Relaxed crystal structures

SnS2 (I-42d), relaxed in r2SCAN+rVV10:
{"group": "I-42d", "cell": {"a": 5.611, "c": 10.301}, "sites": [["Sn", "4a", 0, 0, 0], ["S", "8d", 0.2629, 0.25, 0.125]]}

Sn2S3 (R-3), relaxed in r2SCAN+rVV10:
{"group": "R-3", "cell": {"a": 6.56, "c": 20.13}, "sites": [["Sn", "6c", 0, 0, 0.1666], ["Sn", "6c", 0, 0, 0.3689], ["S", "18f", 0.3338, 0.0352, 0.2409]]}

SnS (P1), no spin, relaxed in r2SCAN+rVV10:
{"group": "P1", "cell": {"a": 5.914, "b": 6.099, "c": 5.864, "alpha": 76.67, "beta": 90.57, "gamma": 76.5}, "sites": [["Sn", "1a", 0.0664, 0.7414, 0.0531], ["Sn", "1a", 0.5249, 0.749, 0.5521], ["Sn", "1a", 0.9087, 0.2552, 0.4348], ["Sn", "1a", 0.4525, 0.2413, 0.9319], ["S", "1a", 0.9105, 0.1871, 0.9014], ["S", "1a", 0.48, 0.1919, 0.3963], ["S", "1a", 0.0729, 0.8076, 0.491], ["S", "1a", 0.5047, 0.7998, 0.9933]]}

SnS (I-4), relaxed in r2SCAN+rVV10:
{"group": "I-4", "cell": {"a": 8.722, "c": 5.871}, "sites": [["Sn", "8g", 0.1057, 0.157, 0.7087], ["S", "8g", 0.2978, 0.0923, 1.0353]]}

SnS (P213), relaxed in r2SCAN:
{"group": "P2_13", "cell": {"a": 6.044}, "sites": [["Sn", "4a", 0.0029, 0.0029, 0.0029], ["S", "4a", 0.5784, 0.5784, 0.5784]]}

SnS (P63mc), relaxed in r2SCAN+rVV10:
{"group": "P6_3mc", "cell": {"a": 3.771, "c": 8.885}, "sites": [["Sn", "2b", "1/3", "2/3", 0.178], ["S", "2a", 0, 0, 0.0139]]}

SnS2 (R-3m), relaxed in r2SCAN+rVV10:
{"group": "R-3m", "cell": {"a": 3.661, "c": 18.062}, "sites": [["Sn", "3a", 0, 0, 0], ["S", "6c", 0, 0, 0.2524]]}

SnS (Im-3), relaxed in r2SCAN+rVV10:
{"group": "Im-3", "cell": {"a": 11.184}, "sites": [["Sn", "24g", 0, 0.1614, 0.3526], ["S", "24g", 0, 0.3049, 0.1714]]}
